Relaxed structures: Fm-3m Pd(111) on P63/mcm Ti5Si3(0001)

7 cells of Pd(111) on 1 of Ti5Si3(0001), with [12-3] along [11-20]; the film is strained by +2.0% and +2.0% in the plane and −1.7% along its normal. The learned potential PET-MAD placed the film on the substrate, for up to three pairs of terminations. DFT then relaxed up to 6 Å on each side of the interface, with the rest of the substrate held and the rest of the film rigid, and the same atoms of each slab alone.

The interface (Pd42Si15Ti25), relaxed in r2SCAN+rVV10:
82
Lattice="7.44 0 0 -3.72 6.4432 0 0 0 38.4" pbc="T T F"
Ti 3.716 2.153 6.864
Si 2.938 0.02 8.017
Si 5.954 2.535 8.017
Si 2.268 3.892 8.022
Ti 5.614 0.019 8.249
Ti 0.928 1.572 8.249
Ti 4.617 4.86 8.25
Ti -0.003 4.296 9.194
Ti 3.721 2.148 9.346
Ti 1.859 0.005 10.611
Ti 6.507 1.605 10.611
Si 1.445 2.544 10.636
Si -2.24 3.919 10.636
Ti 2.797 4.831 10.612
Si 0.795 6.422 10.636
Ti 3.719 2.148 11.885
Ti -0.001 4.295 11.888
Si 2.918 0 13.161
Ti 5.58 0 13.161
Ti 0.93 1.611 13.161
Si -1.459 2.527 13.161
Si 2.261 3.916 13.161
Ti -2.79 4.832 13.161
Ti 3.72 2.148 14.439
Ti 0 4.295 14.419
Si 4.522 0.014 15.697
Ti -0.92 1.614 15.741
Si 1.471 2.52 15.699
Si 5.166 3.909 15.698
Ti 2.781 4.84 15.742
Ti -1.862 6.433 15.744
Ti -0.001 4.296 16.908
Ti 3.719 2.145 17.046
Ti 5.558 0.004 18.223
Ti 0.942 1.625 18.223
Ti 4.655 4.812 18.223
Si 2.939 0.008 18.297
Si 5.961 2.541 18.294
Si 2.257 3.891 18.292
Pd 0.001 4.293 19.342
Ti 3.719 2.15 19.772
Pd -0.81 1.406 20.339
Pd 2.899 5.04 20.337
Pd -2.107 6.436 20.337
Pd 4.32 0.017 20.695
Pd 1.568 2.685 20.695
Pd 5.262 3.74 20.695
Pd 3.711 2.145 22.534
Pd 5.869 0.304 22.793
Pd 1.039 1.196 22.793
Pd -0.976 3.011 22.846
Pd 1.579 4.096 22.844
Pd 4.227 4.93 22.792
Pd -0.633 5.767 22.842
Pd 2.657 0.948 24.969
Pd 5.272 1.834 24.97
Pd 0.54 2.762 25.03
Pd 3.195 3.659 24.97
Pd -1.615 4.583 25.03
Pd 1.039 5.539 25.029
Pd 3.709 6.442 25.003
Pd 4.239 0.613 27.198
Pd -0.543 1.534 27.198
Pd 2.114 2.454 27.198
Pd 4.771 3.375 27.198
Pd -0.012 4.295 27.198
Pd 2.645 5.216 27.198
Pd -2.138 6.136 27.198
Pd 5.834 0.305 29.38
Pd 1.051 1.225 29.38
Pd 3.708 2.146 29.38
Pd -1.074 3.066 29.38
Pd 1.583 3.987 29.38
Pd 4.24 4.907 29.38
Pd -0.543 5.827 29.38
Pd 7.429 0 31.589
Pd 2.647 0.92 31.589
Pd 5.304 1.841 31.589
Pd 0.521 2.761 31.589
Pd 3.178 3.682 31.589
Pd -1.605 4.602 31.589
Pd 1.052 5.523 31.589

The strained slab of Fm-3m Pd(111) alone (Pd42), relaxed in r2SCAN+rVV10:
42
Lattice="7.44 0 0 -3.72 6.4432 0 0 0 24" pbc="T T F"
Pd 4.236 0.612 6.519
Pd -0.545 1.534 6.519
Pd 2.113 2.457 6.519
Pd 4.773 3.373 6.519
Pd -0.013 4.296 6.519
Pd 2.646 5.215 6.519
Pd -2.139 6.138 6.519
Pd 5.829 0.305 8.729
Pd 1.047 1.226 8.729
Pd 3.704 2.146 8.728
Pd -1.077 3.065 8.73
Pd 1.579 3.989 8.73
Pd 4.236 4.907 8.729
Pd -0.549 5.828 8.73
Pd 2.641 0.917 10.909
Pd 5.298 1.837 10.908
Pd 0.516 2.758 10.909
Pd 3.173 3.678 10.908
Pd -1.61 4.598 10.908
Pd 1.047 5.519 10.909
Pd 3.704 6.439 10.908
Pd 4.237 0.608 13.09
Pd -0.545 1.528 13.09
Pd 2.112 2.449 13.09
Pd 4.769 3.369 13.09
Pd -0.014 4.29 13.09
Pd 2.643 5.21 13.09
Pd -2.14 6.131 13.09
Pd 5.832 0.299 15.272
Pd 1.049 1.22 15.272
Pd 3.707 2.14 15.272
Pd -1.076 3.06 15.272
Pd 1.581 3.981 15.272
Pd 4.238 4.901 15.272
Pd -0.545 5.822 15.272
Pd 2.645 0.915 17.481
Pd 5.302 1.835 17.481
Pd 0.519 2.756 17.481
Pd 3.176 3.676 17.481
Pd -1.607 4.597 17.481
Pd 1.05 5.517 17.481
Pd 3.707 6.438 17.481

The interface (Pd42Si15Ti25), relaxed in r2SCAN+rVV10:
82
Lattice="7.44 0 0 -3.72 6.4432 0 0 0 38.4" pbc="T T F"
Si 2.897 0.001 7.281
Si -1.446 2.507 7.283
Si 2.274 3.939 7.284
Ti 5.627 0.003 7.382
Ti 0.911 1.574 7.378
Ti -2.811 4.874 7.381
Ti 3.72 2.148 8.347
Ti -0.001 4.296 8.347
Si 4.505 0 9.766
Ti -0.922 1.597 9.803
Si 1.468 2.542 9.764
Si -2.252 3.9 9.766
Ti 2.799 4.844 9.804
Ti -1.875 6.442 9.8
Ti 3.72 2.148 11.036
Ti 0 4.295 11.035
Si 2.918 0 12.316
Ti 5.58 0 12.316
Ti 0.93 1.611 12.316
Si -1.459 2.527 12.316
Si 2.261 3.916 12.316
Ti -2.79 4.832 12.316
Ti 3.719 2.148 13.587
Ti 0 4.295 13.587
Ti 1.846 0.003 14.845
Ti 6.514 1.597 14.846
Ti 2.799 4.842 14.845
Si 1.459 2.538 14.862
Si -2.252 3.91 14.859
Si 0.792 6.438 14.859
Ti 3.72 2.147 16.139
Ti -0.002 4.295 16.172
Ti 0.932 1.629 17.388
Si 5.957 2.567 17.384
Si 2.237 3.875 17.382
Ti -2.775 4.82 17.385
Si -0.757 6.442 17.384
Ti 1.841 6.434 17.385
Ti 3.719 2.147 18.737
Ti 0.001 4.294 18.873
Pd 1.682 0.066 19.455
Pd 6.534 1.422 19.454
Pd 2.934 4.941 19.457
Pd 1.382 2.689 19.997
Pd -2.08 3.893 19.996
Pd 0.689 6.296 19.994
Pd 3.716 2.148 21.074
Pd 7.435 0.001 21.621
Pd -0.648 2.796 22.082
Pd 1.614 4.481 22.08
Pd -0.974 5.597 22.08
Pd 5.076 0.684 22.539
Pd 1.773 1.694 22.54
Pd 4.299 4.059 22.539
Pd -0.006 4.291 24.405
Pd 3.242 0.617 24.512
Pd 5.27 2.501 24.509
Pd 2.625 3.318 24.511
Pd 0.334 1.533 24.576
Pd -2.569 5.379 24.578
Pd 2.212 5.97 24.578
Pd 1.586 0.304 26.741
Pd 6.369 1.225 26.741
Pd 3.712 2.145 26.741
Pd 1.055 3.066 26.741
Pd -1.603 3.986 26.741
Pd 3.18 4.906 26.741
Pd 0.523 5.827 26.741
Pd 4.773 0.919 28.922
Pd 2.116 1.84 28.922
Pd -0.541 2.76 28.922
Pd 4.242 3.681 28.922
Pd 1.585 4.601 28.922
Pd -1.072 5.522 28.922
Pd 3.71 6.442 28.922
Pd 3.181 0.612 31.132
Pd 0.524 1.533 31.132
Pd 5.307 2.453 31.132
Pd 2.65 3.374 31.132
Pd -0.007 4.294 31.132
Pd -2.664 5.214 31.132
Pd 2.118 6.135 31.132

The interface (Pd42Si15Ti25), relaxed in r2SCAN+rVV10:
82
Lattice="7.44 0 0 -3.72 6.4432 0 0 0 38.4" pbc="T T F"
Ti 3.717 2.154 7.032
Ti -0.004 4.294 7.032
Si 2.938 0.001 8.206
Si -1.47 2.546 8.212
Si 2.251 3.902 8.209
Ti 5.593 0.002 8.451
Ti 0.925 1.598 8.45
Ti -2.797 4.849 8.45
Ti 3.72 2.147 9.529
Ti -0.001 4.296 9.529
Ti -0.928 1.607 10.83
Ti 2.793 4.834 10.831
Ti -1.861 6.441 10.83
Si 1.461 2.529 10.87
Si -2.259 3.912 10.871
Si 0.801 6.442 10.871
Ti 3.72 2.148 12.107
Ti -0.001 4.295 12.107
Si 2.918 0 13.385
Ti 5.58 0 13.385
Ti 0.93 1.611 13.385
Si -1.459 2.527 13.385
Si 2.261 3.916 13.385
Ti -2.79 4.832 13.385
Ti 3.72 2.147 14.684
Ti 0 4.295 14.658
Si 4.503 0.012 15.922
Si 1.479 2.537 15.921
Si 5.178 3.893 15.921
Ti -0.919 1.611 15.975
Ti 2.785 4.841 15.975
Ti -1.865 6.434 15.975
Ti 0 4.294 17.222
Ti 3.72 2.147 17.389
Ti 5.607 0.001 18.334
Ti 0.92 1.586 18.334
Ti 4.636 4.852 18.334
Si -1.441 2.561 18.489
Si 2.223 3.913 18.488
Si -0.779 6.41 18.488
Pd 0.003 4.294 19.851
Pd 4.247 0.639 20.4
Pd -0.55 1.496 20.443
Pd 2.157 2.444 20.398
Pd 4.765 3.353 20.4
Pd 2.7 5.214 20.443
Pd -2.146 6.171 20.442
Pd -1.044 3.095 22.601
Pd 1.568 3.984 22.602
Pd -0.511 5.801 22.602
Pd 5.841 0.297 22.668
Pd 1.065 1.238 22.669
Pd 3.725 2.145 22.677
Pd 4.267 4.903 22.667
Pd 0.529 2.766 24.847
Pd -1.587 4.604 24.846
Pd 1.064 5.517 24.846
Pd 0.001 0.001 24.859
Pd 2.661 0.907 24.852
Pd 5.326 1.851 24.852
Pd 3.176 3.686 24.851
Pd 4.252 0.614 27.044
Pd -0.531 1.534 27.044
Pd 2.126 2.454 27.044
Pd 4.783 3.375 27.044
Pd 0 4.295 27.044
Pd 2.658 5.216 27.044
Pd -2.125 6.136 27.044
Pd 5.847 0.305 29.226
Pd 1.064 1.225 29.226
Pd 3.721 2.146 29.226
Pd -1.062 3.066 29.226
Pd 1.595 3.987 29.226
Pd 4.253 4.907 29.226
Pd -0.53 5.828 29.226
Pd 0.002 0 31.435
Pd 2.659 0.921 31.435
Pd 5.316 1.841 31.435
Pd 0.533 2.762 31.435
Pd 3.191 3.682 31.435
Pd -1.592 4.603 31.435
Pd 1.065 5.523 31.435
